Relaxed surfaces of Tb3Pd4As4 (Immm)

Miller indices refer to the conventional cell with roughly a = 4.2 Å, b = 7.1 Å, c = 14.1 Å. A slab's termination, or an adsorbate's site, needn't be the most stable one. Unless it was free, the lattice is the bulk crystal's, which may come from another functional.

A (121) slab with O added as an adsorbate (16 As, 1 O, 16 Pd and 12 Tb atoms), relaxed in RPBE with the first 22 atoms held:
45
Lattice="8.2263 0 0 -2.8753 9.7551 0 0 0 24.9412" pbc="T T F"
As 5.663 1.657 6.474
As 1.728 2.965 6.782
Pd 2.336 8.96 6.758
Tb 1.103 5.802 7.049
Pd -0.71 3.277 7.197
As 3.894 7.096 7.175
Tb 0.089 0.23 7.337
Tb 4.315 4.075 7.526
Pd -1.899 6.602 7.54
As -0.156 8.425 7.589
Pd 3.319 1.194 7.781
Pd 5.89 1.936 9.109
As 6.746 4.581 9.219
As 2.718 5.806 9.566
Tb 2.229 8.839 9.589
Tb 1.148 3.127 9.802
Pd 0.274 6.466 9.779
Pd -0.731 9.308 9.999
As 7.921 0.564 10.093
Tb 5.348 7.148 10.26
As 3.693 1.647 10.39
Pd 4.408 4.182 10.599
Pd -1.169 5.033 11.84
As -0.426 7.578 12.031
Tb 6.178 2.072 12.202
As 3.596 8.662 12.34
Pd 1.157 9.642 12.444
Tb 2.113 6.086 12.582
Pd 3.076 2.678 12.716
As 0.63 3.483 12.832
Tb 1.045 0.396 12.86
As 4.783 4.659 13.176
Pd 5.606 7.258 13.32
Pd -0.024 8.011 14.626
As 3.444 0.816 14.825
Pd 5.09 2.75 14.911
Tb -1.038 5.089 15.047
Tb 3.26 9.13 15.102
As 7.483 1.967 15.222
Pd 3.958 5.889 15.197
Tb 2.002 3.399 15.499
As 1.652 6.485 15.635
Pd 1.05 0.286 15.709
As 5.805 7.586 15.915
O 0.728 4.951 16.415

A (121) slab with O added as an adsorbate (16 As, 1 O, 16 Pd and 12 Tb atoms), relaxed in RPBE with the first 22 atoms held:
45
Lattice="8.2263 0 0 -2.8753 9.7551 0 0 0 24.9412" pbc="T T F"
As 5.663 1.657 6.474
As 1.728 2.965 6.782
Pd 2.336 8.96 6.758
Tb 1.103 5.802 7.049
Pd -0.71 3.277 7.197
As 3.894 7.096 7.175
Tb 0.089 0.23 7.337
Tb 4.315 4.075 7.526
Pd -1.899 6.602 7.54
As -0.156 8.425 7.589
Pd 3.319 1.194 7.781
Pd 5.89 1.936 9.109
As 6.746 4.581 9.219
As 2.718 5.806 9.566
Tb 2.229 8.839 9.589
Tb 1.148 3.127 9.802
Pd 0.274 6.466 9.779
Pd -0.731 9.308 9.999
As 7.921 0.564 10.093
Tb 5.348 7.148 10.26
As 3.693 1.647 10.39
Pd 4.408 4.182 10.599
Pd -1.005 4.976 11.846
As -0.449 7.555 12.054
Tb 6.159 2.109 12.242
As 3.621 8.7 12.297
Pd 1.144 9.611 12.359
Tb 2.137 6.123 12.718
Tb 1.077 0.408 12.793
Pd 3.101 2.773 12.772
As 0.618 3.392 12.99
As 4.819 4.791 13.038
Pd 5.595 7.28 13.39
As 3.41 0.8 14.68
Pd -0.034 8.039 14.671
Pd 5.434 2.128 15.095
Tb 3.285 9.1 15.061
As -0.309 2.254 15.216
Tb 6.641 4.935 15.348
Pd 3.863 6.427 15.383
Tb 2.833 3.663 15.631
As 1.409 6.215 15.646
Pd 1.095 0.316 15.662
As -2.255 7.707 16.054
O 4.811 4.156 16.259

A (121) slab with O2H added as an adsorbate (16 As, 1 H, 2 O, 16 Pd and 12 Tb atoms), relaxed in RPBE with the first 22 atoms held:
47
Lattice="8.2263 0 0 -2.8753 9.7551 0 0 0 24.9412" pbc="T T F"
As 5.663 1.657 6.474
As 1.728 2.965 6.782
Pd 2.336 8.96 6.758
Tb 1.103 5.802 7.049
Pd -0.71 3.277 7.197
As 3.894 7.096 7.175
Tb 0.089 0.23 7.337
Tb 4.315 4.075 7.526
Pd -1.899 6.602 7.54
As -0.156 8.425 7.589
Pd 3.319 1.194 7.781
Pd 5.89 1.936 9.109
As 6.746 4.581 9.219
As 2.718 5.806 9.566
Tb 2.229 8.839 9.589
Tb 1.148 3.127 9.802
Pd 0.274 6.466 9.779
Pd -0.731 9.308 9.999
As 7.921 0.564 10.093
Tb 5.348 7.148 10.26
As 3.693 1.647 10.39
Pd 4.408 4.182 10.599
Pd -1.101 5.009 11.873
As -0.405 7.571 12.032
Tb 6.156 2.046 12.161
As 3.574 8.613 12.312
Pd 1.121 9.682 12.427
Tb 2.133 6.072 12.636
Pd 3.03 2.749 12.727
Tb 1.019 0.374 12.829
As 0.595 3.442 12.953
As 4.848 4.669 13.166
Pd 5.642 7.24 13.31
Pd -0.137 8.103 14.637
As 3.399 0.862 14.82
As 7.472 1.946 14.929
Pd 5.082 2.729 14.902
Tb 3.164 8.972 15.055
Tb -0.973 5.109 15.189
Pd 4.081 5.771 15.244
As 1.662 6.475 15.498
Pd 0.941 0.31 15.67
Tb 2.003 3.437 15.709
As 5.799 7.588 15.916
O 0.156 3.876 16.9
H 1.289 5.369 17.577
O 1.243 4.406 17.84

A (121) slab with O2H added as an adsorbate (16 As, 1 H, 2 O, 16 Pd and 12 Tb atoms), relaxed in RPBE with the first 22 atoms held:
47
Lattice="8.2263 0 0 -2.8753 9.7551 0 0 0 24.9412" pbc="T T F"
As 5.663 1.657 6.474
As 1.728 2.965 6.782
Pd 2.336 8.96 6.758
Tb 1.103 5.802 7.049
Pd -0.71 3.277 7.197
As 3.894 7.096 7.175
Tb 0.089 0.23 7.337
Tb 4.315 4.075 7.526
Pd -1.899 6.602 7.54
As -0.156 8.425 7.589
Pd 3.319 1.194 7.781
Pd 5.89 1.936 9.109
As 6.746 4.581 9.219
As 2.718 5.806 9.566
Tb 2.229 8.839 9.589
Tb 1.148 3.127 9.802
Pd 0.274 6.466 9.779
Pd -0.731 9.308 9.999
As 7.921 0.564 10.093
Tb 5.348 7.148 10.26
As 3.693 1.647 10.39
Pd 4.408 4.182 10.599
Pd -1.112 5.015 11.854
As -0.412 7.571 12.032
Tb 6.161 2.072 12.169
As 3.573 8.64 12.332
Pd 1.124 9.664 12.405
Pd 3.026 2.73 12.708
Tb 2.116 6.068 12.661
Tb 1.03 0.382 12.834
As 0.586 3.41 12.941
As 4.77 4.66 13.198
Pd 5.642 7.28 13.309
Pd -0.062 8.064 14.641
As 3.404 0.843 14.767
Pd 5.173 2.617 14.849
Tb -1.03 5.168 14.931
As -0.614 2.13 15.137
Tb 3.164 8.991 15.079
Pd 3.985 5.988 15.195
Pd 0.943 0.266 15.649
As 1.555 6.33 15.64
Tb 2.172 3.415 15.838
As 5.829 7.58 15.949
O 1.702 2.958 17.892
O 3.031 3.646 18.028
H 2.78 4.486 18.463

A (121) slab (16 As, 16 Pd and 12 Tb atoms), relaxed in RPBE with the first 22 atoms held:
44
Lattice="8.2263 0 0 -2.8753 9.7551 0 0 0 24.9412" pbc="T T F"
As 5.663 1.657 6.474
As 1.728 2.965 6.782
Pd 2.336 8.96 6.758
Tb 1.103 5.802 7.049
Pd -0.71 3.277 7.197
As 3.894 7.096 7.175
Tb 0.089 0.23 7.337
Tb 4.315 4.075 7.526
Pd -1.899 6.602 7.54
As -0.156 8.425 7.589
Pd 3.319 1.194 7.781
Pd 5.89 1.936 9.109
As 6.746 4.581 9.219
As 2.718 5.806 9.566
Tb 2.229 8.839 9.589
Tb 1.148 3.127 9.802
Pd 0.274 6.466 9.779
Pd -0.731 9.308 9.999
As 7.921 0.564 10.093
Tb 5.348 7.148 10.26
As 3.693 1.647 10.39
Pd 4.408 4.182 10.599
Pd -1.152 5.024 11.837
As -0.429 7.561 12.056
Tb 6.145 2.068 12.182
As 3.573 8.649 12.343
Pd 1.125 9.653 12.441
Tb 2.119 6.087 12.642
Pd 3.006 2.727 12.674
Tb 1.035 0.373 12.851
As 0.559 3.413 12.864
As 4.74 4.633 13.227
Pd 5.602 7.279 13.335
Pd -0.05 8.017 14.666
As 3.416 0.788 14.848
Pd 5.16 2.611 14.905
Tb -1.045 5.136 14.909
Tb 3.178 8.994 15.095
As 7.596 2.112 15.254
Pd 3.979 5.941 15.251
Tb 2.16 3.412 15.399
Pd 0.929 0.249 15.687
As 1.539 6.243 15.657
As 5.836 7.558 15.965
